Relaxed structures: Im-3m Ta(110) on F-43m GaP(110)

8 cells of Ta(110) on 3 of GaP(110), with [001] along [1-1-2]; the film is strained by +1.0% and +1.0% in the plane and −1.1% along its normal. The learned potential PET-MAD placed the film on the substrate, for up to three pairs of terminations. DFT then relaxed up to 6 Å on each side of the interface, with the rest of the substrate held and the rest of the film rigid, and the same atoms of each slab alone.

The interface (Ga30P30Ta40), relaxed in r2SCAN+rVV10:
100
Lattice="3.8427 5.4344 0 -7.6854 5.4344 0 0 0 43.2" pbc="T T F"
P -0.006 1.202 7.23
P -3.849 6.637 7.23
P -0.006 6.637 7.23
Ga -1.927 2.338 7.83
Ga -5.77 7.773 7.83
Ga -1.927 7.773 7.83
Ga 0 0.001 9.279
Ga -3.843 5.435 9.279
Ga -0.001 5.435 9.279
P -5.766 4.078 9.365
P -1.923 4.078 9.365
P 1.919 4.078 9.365
P -0.001 1.336 11.257
Ga -1.92 2.704 11.294
P -3.843 6.77 11.257
P -0.001 6.77 11.257
Ga -5.763 8.138 11.294
Ga -1.92 8.138 11.294
Ga 0 0 13.193
P -5.764 4.076 13.193
P -1.921 4.076 13.193
P 1.921 4.076 13.193
Ga -3.843 5.434 13.193
Ga 0 5.434 13.193
P 0 1.359 15.114
Ga -1.921 2.717 15.114
Ga 1.921 2.717 15.114
P -3.843 6.793 15.114
P 0 6.793 15.114
Ga -1.921 8.152 15.114
Ga 0 0 17.035
P -5.764 4.076 17.035
P -1.921 4.076 17.035
P 1.921 4.076 17.035
Ga -3.843 5.434 17.035
Ga 0 5.434 17.035
P 0 1.359 18.956
Ga -1.921 2.717 18.956
Ga 1.921 2.717 18.956
P -3.843 6.793 18.956
P 0 6.793 18.956
Ga -1.921 8.152 18.956
P -1.898 4.148 20.845
Ga -3.885 5.386 20.831
P 1.938 4.064 20.905
Ga 0.053 5.442 20.859
P -1.944 9.449 20.93
Ga -3.837 10.845 20.863
P -0.022 1.419 22.707
P -3.92 6.696 22.749
P 0.097 6.854 22.719
Ga -1.882 2.873 22.794
Ga -1.955 8.013 22.841
Ga 1.911 2.737 22.861
Ga -4.013 5.511 24.736
Ga 0.608 6.12 24.847
Ga -0.076 0.694 24.88
P -1.879 3.8 25.013
P 1.776 3.506 25.123
P -2.21 8.677 25.073
Ta -0.134 4.67 26.842
Ta -3.901 7.566 26.802
Ta -1.994 2.05 26.877
Ta 2.805 4.834 26.931
Ta -5.815 4.874 26.865
Ta -1.033 7.414 26.904
Ta 0.887 2.06 26.965
Ta -2.965 4.854 26.998
Ta -2.946 8.878 29.15
Ta -0.059 0.707 29.202
Ta -3.918 3.42 29.185
Ta -1.026 3.425 29.186
Ta 1.866 3.437 29.203
Ta 0.9 6.135 29.171
Ta -4.861 6.179 29.167
Ta -1.974 6.171 29.222
Ta -1.979 2.077 31.461
Ta 0.903 2.077 31.461
Ta -5.822 4.794 31.461
Ta -2.94 4.794 31.461
Ta -0.058 4.794 31.461
Ta 2.824 4.794 31.461
Ta -3.9 7.511 31.461
Ta -1.018 7.511 31.461
Ta -0.057 0.717 33.805
Ta -3.9 3.434 33.805
Ta -1.018 3.434 33.805
Ta 1.864 3.434 33.805
Ta -4.86 6.152 33.805
Ta -1.978 6.152 33.805
Ta 0.904 6.152 33.805
Ta -2.939 8.869 33.805
Ta -1.978 2.074 35.981
Ta 0.904 2.074 35.981
Ta -5.821 4.791 35.981
Ta -2.939 4.791 35.981
Ta -0.057 4.791 35.981
Ta 2.825 4.791 35.981
Ta -3.9 7.508 35.981
Ta -1.017 7.508 35.981

The strained slab of Im-3m Ta(110) alone (Ta40), relaxed in r2SCAN+rVV10:
40
Lattice="3.8427 5.4344 0 -7.6854 5.4344 0 0 0 22.4" pbc="T T F"
Ta -1.956 2.043 6.704
Ta 0.926 2.042 6.704
Ta -5.799 4.759 6.704
Ta -2.917 4.76 6.704
Ta -0.035 4.759 6.704
Ta 2.848 4.76 6.704
Ta -3.877 7.477 6.704
Ta -0.995 7.477 6.704
Ta -0.034 0.684 8.906
Ta -3.877 3.401 8.906
Ta -0.995 3.401 8.907
Ta 1.887 3.401 8.906
Ta -4.838 6.118 8.906
Ta -1.956 6.118 8.906
Ta 0.927 6.118 8.906
Ta -2.916 8.835 8.907
Ta -1.956 2.042 11.201
Ta 0.926 2.042 11.201
Ta -5.798 4.759 11.201
Ta -2.917 4.76 11.201
Ta -0.034 4.759 11.201
Ta 2.848 4.759 11.201
Ta -3.877 7.477 11.201
Ta -0.995 7.477 11.201
Ta -0.034 0.683 13.545
Ta -3.877 3.4 13.545
Ta -0.994 3.4 13.545
Ta 1.887 3.4 13.545
Ta -4.837 6.117 13.545
Ta -1.955 6.117 13.545
Ta 0.927 6.117 13.545
Ta -2.916 8.834 13.545
Ta -1.955 2.039 15.721
Ta 0.927 2.039 15.721
Ta -5.798 4.757 15.721
Ta -2.916 4.757 15.721
Ta -0.034 4.757 15.721
Ta 2.849 4.757 15.721
Ta -3.876 7.474 15.721
Ta -0.994 7.474 15.721
